Relaxed structures: Si0.5625Ge0.3125Sn0.125/Si0.46875Ge0.53125 on Si(001)

Each layer is strained to the substrate's lattice, and an alloy is one quasirandom cell.

Bulk Si0.5625Ge0.3125Sn0.125, strained in its (001) plane (10 Ge, 18 Si and 4 Sn atoms), relaxed in r2SCAN+rVV10:
32
Lattice="7.682 0 0 0 7.682 0 0 0 11.5644" pbc="T T T"
Ge 0.062 3.911 0.743
Ge 3.781 3.88 0.77
Ge 0.078 7.624 0.758
Si 3.768 7.649 0.783
Ge 5.767 3.968 2.133
Ge 5.739 7.56 2.101
Si 1.942 7.66 2.228
Si 1.916 3.859 2.252
Si 1.9 1.897 3.589
Si 1.944 5.779 3.59
Si 5.734 5.772 3.632
Sn 5.788 1.915 3.657
Ge 0.02 5.783 4.983
Si 3.816 5.781 4.986
Si 0.155 1.893 5.132
Ge 3.695 1.899 5.139
Si 0.14 3.862 6.383
Si 3.707 3.919 6.386
Si 3.796 7.602 6.477
Si 0.052 7.652 6.474
Sn 5.763 3.893 7.829
Ge 5.767 7.607 7.835
Si 1.922 3.977 7.859
Si 1.92 7.554 7.868
Si 1.894 5.767 9.339
Sn 1.925 1.926 9.356
Sn 5.742 1.828 9.537
Ge 5.789 5.832 9.474
Si 0.073 5.782 10.807
Ge 3.764 5.805 10.824
Si 0.047 1.916 11.037
Si 3.778 1.887 11.069

A superlattice of the two layers (45 Ge, 46 Si and 5 Sn atoms), relaxed in r2SCAN:
96
Lattice="7.682 0 0 0 7.682 0 0 0 34.2095" pbc="T T T"
Ge 3.798 3.844 0.746
Si 3.796 7.676 0.727
Ge 0.039 3.856 0.787
Ge 0.04 7.667 0.769
Ge 5.72 7.586 2.116
Si 1.954 0.012 2.177
Si 1.931 3.827 2.234
Ge 5.749 3.94 2.159
Si 1.952 5.787 3.534
Si 1.913 1.891 3.592
Si 5.724 5.775 3.618
Sn 5.776 1.911 3.699
Ge 0.029 5.788 4.95
Si 3.805 5.786 4.968
Si 0.165 1.892 5.132
Ge 3.684 1.898 5.163
Si 0.144 3.869 6.368
Si 3.701 3.929 6.383
Si 0.055 7.647 6.463
Si 3.792 7.595 6.477
Sn 5.765 3.894 7.821
Ge 5.768 7.604 7.829
Si 1.918 3.983 7.853
Si 1.917 7.552 7.862
Sn 1.922 1.927 9.347
Si 1.891 5.77 9.33
Sn 5.739 1.826 9.54
Ge 5.79 5.833 9.47
Si 0.078 5.787 10.797
Ge 3.756 5.809 10.816
Si 0.051 1.914 11.038
Si 3.767 1.884 11.07
Ge 0.069 3.92 12.293
Ge 3.77 3.887 12.324
Ge 0.09 7.617 12.326
Si 3.754 7.643 12.353
Ge 5.739 7.546 13.648
Ge 5.768 3.984 13.663
Si 1.911 3.872 13.818
Si 1.94 7.651 13.827
Si 1.893 1.919 15.158
Sn 5.796 1.922 15.158
Si 1.943 5.762 15.206
Si 5.735 5.766 15.189
Ge 3.727 1.925 16.644
Si 3.845 5.76 16.574
Ge 7.675 5.766 16.578
Si 0.124 1.918 16.664
Ge 0.046 3.836 18.049
Ge 3.804 3.888 18.038
Ge 3.849 7.639 18.034
Ge -0.001 0.008 18.056
Si 5.756 0.026 19.454
Ge 5.759 3.815 19.465
Si 1.931 3.873 19.479
Ge 1.932 7.646 19.494
Si 5.735 1.89 20.864
Ge 1.955 1.952 20.867
Ge 1.943 5.724 20.939
Ge 5.746 5.794 20.875
Si 3.87 1.919 22.275
Ge 7.658 1.919 22.276
Si 3.86 5.76 22.325
Ge 7.67 5.761 22.349
Si 0.023 0.02 23.709
Si 3.824 0.014 23.651
Si 3.88 3.825 23.652
Si 7.649 3.819 23.709
Si 1.939 0.031 25.052
Ge 5.749 0.029 25.062
Ge 1.937 3.81 25.052
Si 5.748 3.809 25.061
Si 1.951 1.893 26.464
Si 5.734 1.947 26.463
Ge 5.733 5.728 26.462
Ge 1.951 5.793 26.466
Si 3.846 1.92 27.832
Ge 7.679 1.922 27.838
Si 3.848 5.762 27.886
Ge 7.676 5.76 27.896
Ge 3.885 0.017 29.259
Ge 7.635 0.018 29.326
Ge 0.022 3.823 29.333
Ge 3.819 3.824 29.257
Ge 1.939 0.017 30.687
Si 1.947 3.821 30.704
Ge 5.735 3.809 30.745
Si 5.737 0.031 30.751
Ge 1.957 1.941 32.144
Ge 1.964 5.738 32.084
Si 5.722 1.897 32.162
Ge 5.717 5.787 32.152
Ge 7.659 1.924 33.546
Ge 0.034 5.758 33.517
Si 3.857 1.898 33.573
Si 3.803 5.781 33.566
